Relaxed structures: Fm-3m Ca(110) on F-43m Li2AgSb(110)

3 cells of Ca(110) on 2 of Li2AgSb(110), with [1-1-2] along [001]; the film is strained by −3.2% and −3.2% in the plane and +1.7% along its normal. The learned potential PET-MAD placed the film on the substrate, for up to three pairs of terminations. DFT then relaxed up to 6 Å on each side of the interface, with the rest of the substrate held and the rest of the film rigid, and the same atoms of each slab alone.

The interface (Ag20Ca18Li40Sb20), relaxed in r2SCAN+rVV10:
98
Lattice="0 6.583 0 -9.3098 0 0 0 0 48" pbc="T T F"
Sb -9.309 4.939 7.407
Sb -4.654 4.939 7.407
Li -6.981 3.525 7.504
Li -2.326 3.525 7.504
Li -9.307 1.508 7.739
Li -4.652 1.508 7.739
Ag -6.98 6.361 7.837
Ag -2.325 6.361 7.837
Sb -6.984 1.697 9.826
Sb -2.329 1.697 9.826
Ag -4.655 3.368 9.834
Ag 0 3.368 9.834
Li -9.306 6.456 9.857
Li -4.651 6.456 9.857
Li -6.982 4.828 9.995
Li -2.327 4.828 9.995
Ag -6.982 0 12.194
Ag -2.327 0 12.194
Li -4.655 1.646 12.194
Li 0 1.646 12.194
Li -6.982 3.292 12.194
Li -2.327 3.292 12.194
Sb -4.655 4.937 12.194
Sb 0 4.937 12.194
Li -4.655 0 14.522
Li 0 0 14.522
Sb -6.982 1.646 14.522
Sb -2.327 1.646 14.522
Ag -4.655 3.292 14.522
Ag 0 3.292 14.522
Li -6.982 4.937 14.522
Li -2.327 4.937 14.522
Ag -6.982 0 16.849
Ag -2.327 0 16.849
Li -4.655 1.646 16.849
Li 0 1.646 16.849
Li -6.982 3.292 16.849
Li -2.327 3.292 16.849
Sb -4.655 4.937 16.849
Sb 0 4.937 16.849
Li -4.655 0 19.177
Li 0 0 19.177
Sb -6.982 1.646 19.177
Sb -2.327 1.646 19.177
Ag -4.655 3.292 19.177
Ag 0 3.292 19.177
Li -6.982 4.937 19.177
Li -2.327 4.937 19.177
Ag -6.982 0 21.504
Ag -2.327 0 21.504
Li -4.655 1.646 21.504
Li 0 1.646 21.504
Li -6.982 3.292 21.504
Li -2.327 3.292 21.504
Sb -4.655 4.937 21.504
Sb 0 4.937 21.504
Li -4.655 0 23.832
Li 0 0 23.832
Sb -6.982 1.646 23.832
Sb -2.327 1.646 23.832
Ag -4.655 3.292 23.832
Ag 0 3.292 23.832
Li -6.982 4.937 23.832
Li -2.327 4.937 23.832
Li -4.738 1.706 26.056
Li -7.04 3.349 26.096
Sb -4.613 4.878 26.129
Sb -0.035 5.021 26.14
Ag -6.938 6.525 26.079
Li -9.244 1.563 26.161
Ag -2.36 0.1 26.308
Li -2.281 3.285 26.383
Li -4.594 6.512 28.204
Li -7.088 5.011 28.327
Sb -6.893 1.678 28.364
Li -4.652 3.346 28.427
Ag -0.129 3.411 28.372
Li -9.226 0.137 28.721
Sb -2.326 1.642 28.871
Ca -2.254 4.928 30.184
Ag -5.498 4.953 30.508
Ca -4.887 1.304 30.881
Ca -7.992 3.109 30.926
Ca -1.673 1.68 32.483
Ca -7.75 6.202 32.591
Ca -4.635 4.17 33.109
Ca -1.434 5.024 34.591
Ca -7.751 2.801 34.698
Ca -4.582 0.756 34.775
Ca -1.464 1.734 36.731
Ca -4.567 3.929 36.731
Ca -7.671 6.123 36.731
Ca -4.573 0.632 38.687
Ca -7.676 2.827 38.687
Ca -1.47 5.021 38.687
Ca -1.469 1.73 40.652
Ca -4.573 3.924 40.652
Ca -7.676 6.119 40.652

The strained slab of Fm-3m Ca(110) alone (Ca18), relaxed in r2SCAN+rVV10:
18
Lattice="0 6.583 0 -9.3098 0 0 0 0 23.04" pbc="T T F"
Ca -4.534 0.672 6.61
Ca -7.636 2.871 6.606
Ca -1.437 5.055 6.615
Ca -1.427 1.767 8.566
Ca -4.535 3.959 8.568
Ca -7.636 6.159 8.564
Ca -4.523 0.669 10.506
Ca -7.626 2.865 10.504
Ca -1.419 5.06 10.505
Ca -1.415 1.768 12.513
Ca -4.519 3.962 12.513
Ca -7.622 6.157 12.513
Ca -4.524 0.666 14.468
Ca -7.627 2.861 14.468
Ca -1.421 5.055 14.468
Ca -1.421 1.764 16.434
Ca -4.524 3.958 16.434
Ca -7.627 6.152 16.434
